Relaxed structures: V3FeGaSe8

One point defect at a time was put into V3FeGaSe8: V vacancy; Fe-on-V antisite; Se vacancy (next to 1 Fe and 2 V). The perfect cell has 26 atoms. Its lattice was held, and the atoms relaxed.

V3FeGaSe8 (R3m), spin-polarized, relaxed in r2SCAN:
{"group": "R3m", "cell": {"a": 7.202, "c": 17.395}, "sites": [["Fe", "3a", 0, 0, 0.9938], ["Ga", "3a", 0, 0, 0.4016], ["Se", "3a", 0, 0, 0.263], ["Se", "3a", 0, 0, 0.7679], ["Se", "9b", 0.0161, 0.5081, 0.2725], ["Se", "9b", 0.0358, 0.5179, 0.7749], ["V", "9b", 0.0549, 0.5274, 0.5311]]}

V3FeGaSe8 (R3m), spin-polarized, relaxed in PBEsol:
{"group": "R3m", "cell": {"a": 7.068, "c": 17.032}, "sites": [["Fe", "3a", 0, 0, 0.9967], ["Ga", "3a", 0, 0, 0.4001], ["Se", "3a", 0, 0, 0.2605], ["Se", "3a", 0, 0, 0.7648], ["Se", "9b", 0.0194, 0.5097, 0.275], ["Se", "9b", 0.0423, 0.5211, 0.7738], ["V", "9b", 0.0576, 0.5288, 0.5312]]}

A neutral V vacancy in V3FeGaSe8 (R3m), 26-atom cell, spin-polarized, relaxed in r2SCAN (doubtful: the cells may differ in a second way, such as a distortion that only some of them made, so their differences needn't come from the stated change):
25
Lattice="-3.6012 6.2374 0 3.6012 6.2374 0 3.6012 2.0791 -11.5964" pbc="T T T"
Fe 0.015 8.308 -11.254
Ga 3.736 6.16 -10.528
Se 3.602 10.395 -9.775
Se 3.61 3.958 -9.686
Se 1.725 7.32 -9.67
Se 5.579 7.37 -9.686
V 0.034 5.91 -8.202
V 2.101 9.49 -8.202
Se -0.016 8.326 -7.114
Se 1.78 5.224 -6.877
Se 3.568 8.321 -6.877
Se 1.754 11.462 -6.859
Fe 0.017 4.149 -5.672
Ga 0.027 8.301 -4.774
Se 3.579 6.25 -4.106
Se 1.651 3.205 -3.964
Se -0.038 6.077 -3.903
Se 1.921 9.469 -3.903
V -0.022 1.809 -2.471
V 2.024 5.352 -2.471
V -2.081 5.36 -2.432
Se -0.017 4.168 -1.316
Se -1.815 7.295 -1.011
Se 1.811 7.271 -0.999
Se -0.023 10.4 -1.011

A neutral V vacancy in V3FeGaSe8 (R3m), 26-atom cell, spin-polarized, relaxed in PBEsol (doubtful):
25
Lattice="-3.5339 6.1209 0 3.5339 6.1209 0 3.5339 2.0403 -11.3546" pbc="T T T"
Ga 3.662 6.047 -10.247
Se 3.554 3.769 -9.592
Se 5.58 7.28 -9.592
Se 1.605 7.235 -9.529
Se 3.612 10.156 -9.518
V -0.017 5.792 -7.979
V 2.043 9.361 -7.979
Se -0.057 8.194 -6.964
Se 1.752 5.063 -6.695
Se 3.559 8.193 -6.695
Se 1.627 11.303 -6.682
Fe 3.465 10.241 -5.642
Ga 0.007 8.157 -4.635
Se 3.508 6.136 -4.01
Se 1.525 3.2 -3.885
Se -0.026 5.886 -3.83
Se 1.957 9.321 -3.83
V 0.004 1.705 -2.307
V -2.077 5.28 -2.305
V 2.06 5.265 -2.307
Se -0.011 4.087 -1.261
Se -1.659 7.203 -0.976
Se 1.697 7.181 -0.955
Se 0 10.077 -0.976
Fe -3.491 6.096 -0.036

A neutral Fe-on-V antisite in V3FeGaSe8 (R3m), 26-atom cell, spin-polarized, relaxed in r2SCAN (doubtful: the cells may differ in a second way, such as a distortion that only some of them made, so their differences needn't come from the stated change):
26
Lattice="-3.6012 6.2374 0 3.6012 6.2374 0 3.6012 2.0791 -11.5964" pbc="T T T"
Fe 0.059 8.282 -11.404
Ga 3.63 6.221 -10.474
Se 3.624 10.382 -9.808
Se 3.608 3.963 -9.71
Se 1.671 7.352 -9.683
Se 5.574 7.369 -9.71
Fe 1.684 3.186 -8.188
V -0.015 5.956 -8.218
V 2.037 9.51 -8.218
Se 0.058 8.283 -7.014
Se 1.86 5.249 -6.877
Se 3.586 8.239 -6.877
Se 1.743 11.469 -6.855
Fe 0.037 4.137 -5.717
Ga 0.006 8.313 -4.629
Se 3.584 6.247 -4.089
Se 1.639 3.212 -3.924
Se -0.064 6.054 -3.9
Se 1.927 9.503 -3.9
V 1.987 5.362 -2.486
V 3.552 8.073 -2.486
V -2.123 5.384 -2.366
Se -0.04 4.182 -1.269
Se -1.769 7.339 -1.053
Se -0.038 10.337 -1.053
Se 1.795 7.28 -1.007

A neutral Fe-on-V antisite in V3FeGaSe8 (R3m), 26-atom cell, spin-polarized, relaxed in PBEsol:
26
Lattice="-3.5339 6.1209 0 3.5339 6.1209 0 3.5339 2.0403 -11.3546" pbc="T T T"
Fe 3.528 2.044 -11.322
Ga 3.549 6.112 -10.256
Se 3.61 10.158 -9.691
Se 3.558 3.802 -9.524
Se 1.58 7.249 -9.513
Se 5.554 7.259 -9.524
Fe 1.622 3.144 -8.197
V 0.076 5.671 -7.975
V 2.194 9.341 -7.975
Se 0.007 8.157 -7.007
Se 1.824 4.918 -6.652
Se 3.72 8.203 -6.652
Se 1.679 11.272 -6.695
Fe 3.428 10.263 -5.548
Ga -0.084 8.21 -4.624
Se 3.491 6.146 -4.032
Se 1.472 3.231 -3.834
Se -0.057 5.922 -3.837
Se 1.911 9.33 -3.837
V 2.046 5.315 -2.307
V 3.488 7.813 -2.307
V 1.407 11.429 -2.302
Se -0.034 4.1 -1.266
Se -1.712 7.222 -0.974
Se -0.042 10.113 -0.974
Se 1.66 7.203 -0.943

A neutral Se vacancy (next to 1 Fe and 2 V) in V3FeGaSe8 (R3m), 26-atom cell, spin-polarized, relaxed in PBEsol:
25
Lattice="-3.5339 6.1209 0 3.5339 6.1209 0 3.5339 2.0403 -11.3546" pbc="T T T"
Ga 3.557 6.107 -10.197
Se 3.573 10.179 -9.71
Se 3.542 3.791 -9.601
Se 5.556 7.279 -9.601
Se 1.582 7.248 -9.51
V 1.487 3.222 -8.001
V 0.02 5.76 -8.006
V 2.09 9.345 -8.006
Se 0.015 8.152 -6.926
Se 1.886 5.15 -6.683
Se 3.551 8.033 -6.683
Se 1.669 11.279 -6.701
Fe 3.54 10.198 -5.768
Ga -0.031 8.179 -4.533
Se 3.504 6.138 -3.984
Se 1.526 3.2 -3.818
Se -0.009 5.902 -3.797
Se 1.952 9.299 -3.797
V -2.106 5.296 -2.284
V 2.045 5.349 -2.251
V 3.458 7.796 -2.251
Se -0.029 4.098 -1.219
Se -1.672 7.223 -1.002
Se -0.024 10.078 -1.002
Fe -3.474 6.086 -0.091
